Relaxed point defects in AlB12C6N10 (Amm2)

Each is one defect in a periodic cell, named by the atoms that it adds and removes. Nearby atoms may have rearranged, and its site needn't be the most stable one. Unless it was free, the lattice is the bulk crystal's, which may come from another functional.

One N vacancy (Al6B72C36N59, net moment 1 μB), relaxed in r2SCAN:
173
Lattice="0 -7.5618 -4.3827 0 7.5618 -4.3827 26.1945 0 0" pbc="T T T"
B 2.876 0.021 -8.744
B 23.343 0.058 -8.714
B 13.088 -1.279 -8.016
N 16.539 -1.252 -8.015
C 2.731 -1.243 -7.965
B 19.997 -1.225 -8.001
B 6.158 1.185 -8.035
N 9.63 1.215 -8.029
B 13.088 1.242 -8.016
C 2.771 1.29 -7.967
N 16.539 1.269 -8.015
B 19.997 1.296 -8.001
C 23.489 -1.208 -7.937
C 23.476 1.325 -7.937
N 13.085 -2.539 -7.284
B 16.542 -2.512 -7.284
N 19.994 -2.485 -7.27
N 6.161 -0.054 -7.273
Al 1.28 0.044 -7.255
B 9.636 -0.045 -7.298
N 13.085 -0.018 -7.284
B 16.542 0.009 -7.284
N 19.995 0.036 -7.27
Al 24.966 0.064 -7.267
N 6.175 2.426 -7.28
B 9.637 2.475 -7.298
N 13.085 2.502 -7.284
B 16.542 2.529 -7.284
N 19.994 2.556 -7.27
C 2.91 1.309 -6.551
C 2.838 -3.734 -6.549
C 23.399 -3.698 -6.519
C 2.889 -1.26 -6.55
C 23.371 -1.227 -6.519
C 23.372 1.344 -6.518
C 2.839 3.782 -6.549
C 23.4 3.816 -6.518
C 2.902 -2.5 -5.853
C 2.923 2.55 -5.854
B 13.088 -5.06 -5.824
C 2.76 -5.016 -5.846
N 16.539 -5.033 -5.824
B 19.996 -5.005 -5.81
C 23.482 -4.982 -5.815
B 6.185 -2.57 -5.826
N 9.631 -2.566 -5.838
B 13.088 -2.539 -5.824
N 16.539 -2.512 -5.824
B 19.998 -2.485 -5.81
C 23.345 -2.464 -5.823
C 2.898 0.025 -5.845
B 6.209 -0.014 -5.825
N 9.637 -0.046 -5.838
B 13.088 -0.018 -5.824
N 16.539 0.009 -5.824
B 19.995 0.036 -5.81
C 23.43 0.058 -5.815
B 6.229 2.39 -5.835
N 9.639 2.475 -5.838
B 13.088 2.502 -5.824
N 16.539 2.529 -5.824
B 19.999 2.556 -5.81
C 23.364 2.582 -5.821
B 6.195 4.94 -5.825
N 9.631 4.996 -5.838
B 13.088 5.023 -5.824
N 16.539 5.05 -5.824
B 19.996 5.077 -5.809
N 13.084 -6.32 -5.093
B 16.542 -6.293 -5.093
N 19.993 -6.265 -5.078
N 6.181 -3.844 -5.096
B 9.633 -3.826 -5.107
N 13.084 -3.799 -5.093
B 16.542 -3.772 -5.093
N 19.992 -3.745 -5.078
N 6.218 -1.279 -5.092
B 9.635 -1.306 -5.107
N 13.085 -1.279 -5.093
B 16.542 -1.252 -5.093
N 19.99 -1.224 -5.078
B 9.635 1.215 -5.107
N 13.085 1.242 -5.093
B 16.542 1.269 -5.093
N 19.992 1.296 -5.078
N 6.217 3.648 -5.093
B 9.636 3.735 -5.107
N 13.085 3.763 -5.093
B 16.542 3.789 -5.093
N 19.993 3.817 -5.078
N 6.183 6.213 -5.093
B 9.632 6.256 -5.107
N 13.084 6.283 -5.093
B 16.542 6.31 -5.093
N 19.993 6.337 -5.078
B 2.941 -2.502 -4.363
B 2.978 2.555 -4.363
B 2.684 -5.017 -4.349
B 23.528 -4.982 -4.318
B 23.295 -2.466 -4.333
B 2.945 0.027 -4.347
B 23.439 0.059 -4.317
B 23.331 2.584 -4.332
B 2.658 5.063 -4.348
B 23.56 5.1 -4.318
B 6.182 -3.859 -3.633
C 2.719 -3.761 -3.584
N 9.631 -3.826 -3.647
B 13.088 -3.799 -3.633
N 16.539 -3.772 -3.633
B 19.996 -3.745 -3.618
C 23.482 -3.727 -3.555
B 6.174 -1.336 -3.632
N 9.63 -1.306 -3.647
B 13.088 -1.279 -3.633
N 16.539 -1.252 -3.633
C 2.894 -1.232 -3.585
B 19.995 -1.224 -3.618
C 23.405 -1.197 -3.555
B 5.948 1.176 -3.606
N 9.629 1.215 -3.647
B 13.088 1.242 -3.633
C 2.966 1.285 -3.585
N 16.539 1.269 -3.633
B 19.996 1.296 -3.618
C 23.421 1.315 -3.555
B 6.161 3.702 -3.634
N 9.63 3.735 -3.647
C 2.73 3.807 -3.586
B 13.088 3.763 -3.633
N 16.539 3.789 -3.633
B 19.996 3.817 -3.618
C 23.521 3.845 -3.554
B 6.173 6.228 -3.629
N 9.63 6.256 -3.647
Al 1.278 -2.42 -2.983
Al 24.958 -2.423 -2.952
Al 1.292 2.458 -2.98
N 6.198 -2.602 -2.902
B 9.634 -2.566 -2.915
N 13.085 -2.539 -2.902
B 16.542 -2.512 -2.901
N 19.994 -2.485 -2.887
N 6.121 -0.076 -2.915
B 9.631 -0.045 -2.916
N 13.084 -0.018 -2.902
B 16.542 0.009 -2.901
N 19.993 0.036 -2.887
N 6.1 2.438 -2.92
B 9.631 2.475 -2.916
N 13.084 2.502 -2.902
B 16.542 2.529 -2.901
Al 24.979 2.535 -2.919
N 19.995 2.556 -2.887
N 6.186 4.969 -2.903
B 9.634 4.996 -2.915
C 2.892 -1.213 -2.162
C 2.909 1.266 -2.164
C 23.369 -1.178 -2.133
C 23.369 1.296 -2.135
C 2.738 -2.497 -1.463
C 2.885 0.023 -1.466
N 9.627 -0.045 -1.455
N 9.627 2.475 -1.456
C 23.5 -2.462 -1.433
B 6.148 -0.082 -1.444
B 13.088 -0.018 -1.442
N 16.539 0.009 -1.441
B 19.999 0.036 -1.427
C 23.362 0.058 -1.437
B 6.144 2.449 -1.448
N 6.153 1.185 -0.721
B 9.631 1.215 -0.724
